Relaxed point defects in Zn2In2O5 (R3m)

Each is one defect in a periodic cell, named by the atoms that it adds and removes. Nearby atoms may have rearranged, and its site needn't be the most stable one. Unless it was free, the lattice is the bulk crystal's, which may come from another functional.

Co in place of one In atom (CoIn17O45Zn18, atomic moments summing to 3.9 μB), loosely relaxed in r2SCAN:
81
Lattice="-10.2987 0 0 -5.1494 8.919 0 -1.7165 -0.991 -11.369" pbc="T T T"
Zn -10.256 7.923 -11.359
Zn -6.918 7.911 -11.355
Zn -8.583 -0.979 -11.304
Zn -10.312 2.003 -11.319
Zn -6.864 1.997 -11.327
Zn -8.576 5.031 -11.287
O -12.041 0.976 -10.793
O -8.592 1.015 -10.829
O -5.123 0.976 -10.796
O -13.728 3.96 -10.803
O -10.314 3.988 -10.796
O -6.841 3.99 -10.811
O -15.491 6.912 -10.814
O -11.97 6.92 -10.798
O -8.587 6.99 -10.736
O -6.858 1.996 -8.763
O -8.569 5.141 -8.789
O -13.741 7.913 -8.824
O -10.321 1.999 -8.685
In -13.721 3.943 -8.659
In -15.489 6.927 -8.654
In -12.021 0.927 -8.637
In -5.151 0.948 -8.634
In -8.59 0.994 -8.633
In -10.238 4.011 -8.627
In -6.907 4.005 -8.637
In -11.989 6.939 -8.638
Co -8.606 6.989 -8.632
O -10.171 7.836 -8.592
O -7.003 7.818 -8.573
O -3.432 1.954 -8.455
O -12.002 4.947 -8.439
O -5.145 4.938 -8.45
O -11.978 0.958 -6.46
O -8.573 0.987 -6.478
O -5.201 0.969 -6.464
O -6.915 3.945 -6.467
O -10.24 3.952 -6.459
O -8.594 6.918 -6.515
O -15.431 6.978 -6.476
O -12.029 6.992 -6.471
O -13.73 3.956 -6.433
Zn -3.433 1.972 -5.987
Zn -12.013 4.956 -5.989
Zn -5.145 4.954 -5.985
Zn -6.892 7.89 -5.962
Zn -10.292 1.98 -5.923
Zn -6.879 1.992 -5.9
Zn -8.579 4.986 -5.911
Zn -13.738 7.941 -5.907
Zn -10.282 7.912 -5.923
O -10.287 1.98 -3.977
O -3.438 1.966 -4.016
O -11.997 4.964 -4.023
O -8.57 4.965 -3.954
O -5.17 4.96 -4.01
O -13.728 7.944 -3.961
O -10.294 7.929 -3.969
O -6.87 7.913 -3.992
O -6.872 1.983 -3.946
In -5.146 0.993 -2.952
In -1.715 0.987 -3.003
In -10.299 3.966 -2.98
In -3.428 3.963 -3.03
In -12.012 6.935 -2.976
In -8.573 6.938 -2.953
In -5.152 6.933 -2.977
In -8.58 0.992 -2.924
In -6.86 3.972 -2.93
O -12.02 2.974 -1.965
O -13.722 5.928 -1.973
O -10.312 -0.005 -1.938
O -6.855 -0.013 -1.903
O -3.418 0.002 -1.941
O -8.593 2.981 -1.915
O -5.124 2.98 -1.933
O -10.303 5.941 -1.946
O -6.853 5.96 -1.895
Zn -1.723 2.957 -0.026
Zn -3.446 5.943 -0.035
Zn -10.283 5.952 -0.005

Co in place of one In atom (CoIn17O45Zn18, charge +2, atomic moments summing to 3.8 μB), loosely relaxed in r2SCAN:
81
Lattice="-10.2987 0 0 -5.1494 8.919 0 -1.7165 -0.991 -11.369" pbc="T T T"
Zn -5.136 -0.952 -11.356
Zn -8.558 -0.968 -11.306
Zn -8.565 4.914 -11.285
Zn -12.005 4.961 -11.292
O -11.984 0.987 -10.793
O -5.154 1.002 -10.786
O -8.58 1.061 -10.806
O -13.786 3.936 -10.799
O -10.254 3.921 -10.791
O -6.846 3.948 -10.761
O -15.512 6.909 -10.811
O -11.951 6.991 -10.822
O -8.562 7.034 -10.581
O -12.012 4.961 -8.902
O -13.74 7.917 -8.888
O -8.579 5.167 -8.828
In -12.014 0.942 -8.663
In -15.484 6.93 -8.657
In -8.598 1.002 -8.648
In -5.151 0.954 -8.641
In -13.728 3.953 -8.634
In -10.262 4.014 -8.622
In -6.912 4.005 -8.607
In -11.986 6.949 -8.638
Co -8.59 6.971 -8.647
O -10.138 7.829 -8.632
O -7.023 7.819 -8.551
O -3.429 1.957 -8.476
O -10.324 2.008 -8.36
O -6.86 1.997 -8.448
O -5.155 4.946 -8.366
O -8.609 6.888 -6.712
O -12.027 0.928 -6.459
O -8.582 0.929 -6.462
O -5.16 0.92 -6.459
O -10.293 4.051 -6.472
O -12.023 6.943 -6.498
O -15.434 6.988 -6.481
O -13.682 3.975 -6.442
O -6.943 3.99 -6.431
Zn -10.306 1.946 -6.01
Zn -6.879 1.95 -5.974
Zn -3.434 1.956 -5.979
Zn -5.144 4.958 -5.977
Zn -6.845 7.92 -5.96
Zn -12.02 4.962 -5.896
Zn -8.603 4.975 -5.908
Zn -13.736 7.924 -5.897
Zn -10.32 7.911 -5.915
O -10.304 1.99 -4.041
O -6.859 1.977 -4.009
O -3.442 1.977 -4.015
O -12.001 4.978 -3.955
O -8.581 4.999 -3.967
O -5.166 4.966 -4.007
O -13.722 7.922 -3.955
O -10.282 7.903 -3.978
O -6.891 7.894 -4.015
In -8.582 0.991 -2.996
In -5.144 0.99 -2.982
In -1.717 0.993 -3.023
In -10.301 3.969 -2.97
In -6.858 3.969 -2.999
In -3.432 3.96 -3.003
In -5.156 6.931 -2.968
In -12.007 6.938 -2.912
In -8.578 6.937 -2.903
O -12.005 2.953 -1.955
O -8.584 2.967 -1.981
O -5.144 2.977 -1.953
O -10.325 0.005 -1.947
O -6.855 0.012 -1.904
O -3.399 0.007 -1.925
O -13.746 5.928 -1.945
O -10.291 5.939 -1.885
O -6.847 5.967 -1.866
Zn -10.295 0.008 -0.004
Zn -12.02 2.984 -0.018
Zn -8.564 2.987 -0.042
Zn -5.142 2.988 -0.012
Zn -3.441 5.921 -0.004

Co in place of one In atom (CoIn17O45Zn18, charge -2, atomic moments summing to 2.3 μB), loosely relaxed in r2SCAN:
81
Lattice="-10.2987 0 0 -5.1494 8.919 0 -1.7165 -0.991 -11.369" pbc="T T T"
Zn -12.018 4.959 -11.365
Zn -8.59 4.999 -11.367
Zn -5.152 4.956 -11.365
Zn -10.316 1.997 -11.296
Zn -6.927 7.89 -11.271
Zn -10.233 7.878 -11.24
O -12.073 1.029 -10.853
O -8.539 0.945 -10.826
O -5.139 1.061 -10.821
O -13.73 3.957 -10.797
O -10.296 4.019 -10.812
O -6.882 3.967 -10.817
O -15.392 6.903 -10.815
O -12.065 6.897 -10.801
O -8.572 6.868 -10.827
O -10.19 7.884 -8.956
O -10.313 1.984 -8.906
O -6.968 7.876 -8.936
In -12.025 0.942 -8.658
In -6.927 4.001 -8.656
In -5.142 0.949 -8.645
In -8.588 0.976 -8.648
O -6.859 1.993 -8.566
In -13.734 3.966 -8.64
In -10.252 3.985 -8.639
In -15.503 6.963 -8.642
In -11.947 6.96 -8.63
O -12.003 4.958 -8.466
O -5.168 4.959 -8.548
Co -8.581 6.969 -8.522
O -3.43 1.976 -8.399
O -8.594 5.082 -8.367
O -13.725 7.893 -8.418
O -11.96 0.964 -6.476
O -8.61 1.02 -6.461
O -5.173 0.954 -6.453
O -15.505 6.96 -6.45
O -10.306 3.901 -6.443
O -13.744 3.983 -6.421
O -6.864 3.955 -6.435
O -11.952 6.97 -6.439
O -8.578 7.013 -6.436
Zn -6.876 1.992 -5.959
Zn -3.432 1.981 -5.985
Zn -12.003 4.955 -5.981
Zn -8.584 5.015 -6.025
Zn -5.175 4.963 -5.972
Zn -13.735 7.931 -5.983
Zn -10.297 1.971 -5.895
Zn -10.261 7.937 -5.901
Zn -6.894 7.937 -5.903
O -6.869 1.972 -3.983
O -3.424 1.955 -4.008
O -12.005 4.966 -4.009
O -8.59 4.967 -4.02
O -5.149 4.968 -3.998
O -13.735 7.928 -4.006
O -10.295 1.966 -3.94
O -10.279 7.934 -3.944
O -6.869 7.946 -3.942
In -5.137 0.991 -2.95
In -10.281 3.967 -2.994
In -6.875 3.961 -3.002
In -3.434 3.963 -3.031
In -12.015 6.935 -2.994
In -5.144 6.94 -2.965
In -8.579 0.988 -2.939
In -1.717 0.983 -2.919
In -8.577 6.936 -2.945
O -6.865 -0.014 -1.953
O -12.026 2.995 -1.982
O -5.14 2.981 -1.963
O -13.723 5.934 -1.953
O -6.861 5.92 -1.963
O -10.275 -0.014 -1.9
O -3.437 0.009 -1.877
O -8.569 2.985 -1.911
O -10.304 5.93 -1.947
Zn -5.141 2.973 -0.002
Zn -1.734 2.981 -0.036
Zn -12.01 8.888 -0.001

Co in place of one In atom (CoIn17O45Zn18, charge -1, atomic moments summing to 2.9 μB), loosely relaxed in r2SCAN:
81
Lattice="-10.2987 0 0 -5.1494 8.919 0 -1.7165 -0.991 -11.369" pbc="T T T"
Zn -13.727 1.985 -11.358
Zn -8.585 -0.98 -11.296
Zn -10.32 1.997 -11.346
Zn -6.868 2.001 -11.319
Zn -8.58 5.029 -11.306
Zn -5.173 4.971 -11.347
O -8.583 7.001 -10.861
O -12.025 0.981 -10.783
O -8.607 1.023 -10.816
O -5.128 0.966 -10.809
O -13.697 3.969 -10.826
O -10.341 3.958 -10.812
O -6.857 3.969 -10.845
O -11.952 6.927 -10.81
O -15.499 6.972 -10.821
O -8.583 5.085 -8.905
O -5.159 4.968 -8.754
Co -8.582 6.971 -8.807
O -13.719 7.905 -8.841
O -6.857 2.003 -8.746
In -13.724 3.984 -8.657
In -12.033 0.936 -8.619
In -5.15 0.948 -8.636
In -8.584 0.988 -8.631
O -10.321 1.995 -8.563
In -10.248 4.007 -8.632
In -6.915 4.013 -8.631
In -15.493 6.968 -8.632
In -11.946 6.966 -8.637
O -3.438 1.99 -8.541
O -11.998 4.968 -8.436
O -10.179 7.882 -8.379
O -6.972 7.864 -8.37
O -8.564 0.978 -6.468
O -13.776 3.986 -6.457
O -6.88 3.976 -6.473
O -15.398 6.928 -6.461
O -12.024 1.016 -6.424
O -5.187 1.032 -6.445
O -10.256 3.975 -6.449
O -8.59 6.887 -6.409
O -12.055 6.961 -6.447
Zn -10.31 1.991 -5.964
Zn -3.459 2 -5.972
Zn -12.032 4.969 -5.974
Zn -10.242 7.897 -6.023
Zn -6.936 7.885 -6.031
Zn -6.867 1.999 -5.908
Zn -8.594 5.007 -5.915
Zn -5.154 4.972 -5.913
Zn -13.722 7.924 -5.901
O -10.28 1.99 -4
O -6.874 1.997 -3.953
O -3.44 2.003 -4.001
O -8.567 4.932 -3.953
O -12.016 4.952 -4.002
O -5.157 4.955 -3.957
O -13.726 7.938 -3.952
O -10.31 7.941 -4.013
O -6.846 7.92 -4.022
In -5.149 0.987 -2.98
In -1.712 0.99 -3.037
In -10.3 3.96 -2.987
In -3.427 3.964 -2.968
In -12.003 6.946 -2.984
In -8.572 6.944 -3.021
In -5.156 6.942 -2.963
In -8.575 0.993 -2.944
In -6.861 3.972 -2.913
O -10.303 0.018 -1.963
O -3.422 0.004 -1.993
O -10.293 5.953 -1.975
O -6.85 -0.003 -1.902
O -12.004 2.964 -1.943
O -8.596 2.966 -1.925
O -5.135 2.961 -1.92
O -13.716 5.948 -1.941
O -6.868 5.959 -1.925
Zn -3.393 0.002 -0.044
Zn -0.033 0.012 -0.012
Zn -10.277 5.955 -0.032

Co in place of one In atom (CoIn17O45Zn18, charge +1, atomic moments summing to 2.9 μB), loosely relaxed in r2SCAN:
81
Lattice="-10.2987 0 0 -5.1494 8.919 0 -1.7165 -0.991 -11.369" pbc="T T T"
Zn -5.138 -0.968 -11.36
Zn -1.739 -0.975 -11.359
Zn -10.311 1.998 -11.362
Zn -8.603 -0.971 -11.323
Zn -6.888 2.002 -11.335
Zn -8.596 4.978 -11.296
Zn -5.168 4.965 -11.315
O -12.021 0.987 -10.791
O -8.609 1.017 -10.819
O -5.13 0.983 -10.802
O -13.693 3.951 -10.815
O -10.316 3.975 -10.781
O -6.897 3.974 -10.812
O -11.968 6.938 -10.802
O -15.495 6.975 -10.821
O -8.582 6.99 -10.602
O -5.144 4.956 -8.797
O -8.574 5.168 -8.776
O -13.733 7.911 -8.8
In -5.153 0.964 -8.652
O -6.862 2.008 -8.719
In -13.72 3.96 -8.652
In -11.985 6.937 -8.652
In -12.027 0.941 -8.646
In -8.585 0.992 -8.639
In -10.242 4.009 -8.627
In -6.901 4.016 -8.631
In -15.489 6.945 -8.646
Co -8.608 6.978 -8.645
O -10.145 7.837 -8.618
O -7.028 7.821 -8.581
O -10.318 1.998 -8.54
O -3.435 1.968 -8.48
O -11.996 4.952 -8.414
O -8.587 6.911 -6.685
O -12.005 0.959 -6.468
O -8.557 0.976 -6.474
O -5.188 0.967 -6.487
O -10.234 3.98 -6.454
O -6.865 3.985 -6.484
O -15.437 6.946 -6.492
O -12.016 6.992 -6.483
O -13.765 3.986 -6.45
Zn -10.29 1.983 -5.971
Zn -3.447 1.987 -5.98
Zn -12.018 4.961 -5.971
Zn -6.869 7.922 -5.971
Zn -6.872 1.992 -5.918
Zn -8.568 4.974 -5.93
Zn -5.144 4.966 -5.909
Zn -13.727 7.943 -5.906
Zn -10.325 7.944 -5.945
O -10.284 1.979 -4.008
O -6.864 1.996 -3.972
O -3.445 1.982 -4.017
O -12.014 4.972 -4.006
O -8.551 4.985 -3.988
O -5.164 4.972 -3.959
O -13.737 7.934 -3.958
O -10.277 7.927 -4.002
O -6.875 7.906 -4.019
In -8.576 0.997 -2.96
In -5.143 0.998 -2.967
In -1.718 0.996 -3.025
In -10.296 3.971 -3.012
In -3.429 3.969 -2.977
In -12.013 6.938 -2.958
In -8.574 6.945 -2.956
In -6.856 3.975 -2.934
In -5.148 6.937 -2.941
O -12.004 2.968 -1.975
O -10.289 5.945 -1.959
O -10.333 0.004 -1.936
O -6.843 -0.003 -1.922
O -3.401 -0.001 -1.933
O -8.593 2.989 -1.945
O -5.134 2.971 -1.926
O -13.719 5.938 -1.913
O -6.871 5.986 -1.884
Zn -12.006 2.984 -0.037
Zn -10.292 5.953 -0.021

One O vacancy (In18O44Zn18), relaxed in HSE06:
80
Lattice="10.2859 0 0 -15.4288 -8.9078 0 -1.7143 -0.9898 -11.4118" pbc="T T T"
Zn -11.997 -6.927 -11.396
Zn -8.565 -6.936 -11.385
Zn -5.151 -6.94 -11.399
Zn -6.862 -3.962 -11.38
Zn -3.419 -3.951 -11.372
Zn -0.004 -3.949 -11.385
Zn 1.701 -0.991 -11.399
Zn 5.155 -0.986 -11.372
O -6.855 -7.98 -10.841
O -13.717 -7.919 -10.836
O -10.285 -7.911 -10.831
O -8.585 -4.957 -10.831
O -5.134 -4.962 -10.835
O -1.708 -4.951 -10.831
O 3.422 -1.965 -10.835
O -3.364 -1.942 -10.846
O -0.053 -1.946 -10.841
In -6.857 -8.182 -8.669
In -13.74 -7.933 -8.673
In -10.261 -7.931 -8.666
O -8.489 -6.975 -8.652
In -8.587 -4.958 -8.666
In -5.127 -4.958 -8.671
In -1.714 -4.921 -8.666
O -6.857 -3.959 -8.659
O -3.428 -3.865 -8.683
O 0.001 -3.864 -8.652
In 3.429 -1.961 -8.671
In -3.2 -1.848 -8.672
In -0.229 -1.847 -8.669
O 5.224 -1.036 -8.683
O -5.225 -6.975 -8.635
O -12.001 -6.929 -8.641
O 1.633 -1.038 -8.635
O -6.862 -7.99 -6.487
O -13.715 -7.918 -6.495
O -10.281 -7.924 -6.495
O -8.583 -4.956 -6.494
O -5.128 -4.948 -6.499
O -1.717 -4.942 -6.495
O 3.437 -1.967 -6.499
O -3.375 -1.948 -6.495
O -0.065 -1.947 -6.487
Zn -11.999 -6.928 -5.966
Zn -8.564 -6.941 -5.966
Zn -5.152 -6.937 -5.979
Zn -6.855 -3.958 -5.968
Zn -3.424 -3.944 -5.956
Zn -0.007 -3.946 -5.966
Zn 1.702 -0.993 -5.979
Zn 5.158 -0.993 -5.956
Zn -1.721 -0.993 -5.843
O -11.994 -6.925 -3.995
O -8.568 -6.931 -3.993
O -5.153 -6.919 -4.01
O -6.858 -3.96 -3.996
O -0.001 -3.954 -3.993
O -3.428 -3.948 -3.986
O 1.717 -1.003 -4.01
O 5.153 -0.994 -3.986
O -1.728 -0.998 -3.921
In -13.708 -7.915 -3.017
In -10.285 -7.92 -2.972
In -6.864 -7.906 -2.976
In -8.57 -4.948 -2.98
In -5.143 -4.949 -2.987
In -1.716 -4.947 -2.972
In 0.007 -1.991 -2.976
In 3.428 -1.979 -2.987
In -3.437 -1.984 -2.937
O -15.414 -8.899 -2.013
O -12.009 -8.91 -1.955
O -10.284 -5.937 -1.951
O -3.434 -5.945 -1.955
O -8.576 -8.9 -1.927
O -6.853 -5.938 -1.943
O -5.15 -2.974 -1.936
O -1.709 -2.977 -1.927
O 1.717 -2.966 -1.943
Zn -15.422 -8.904 -0.091
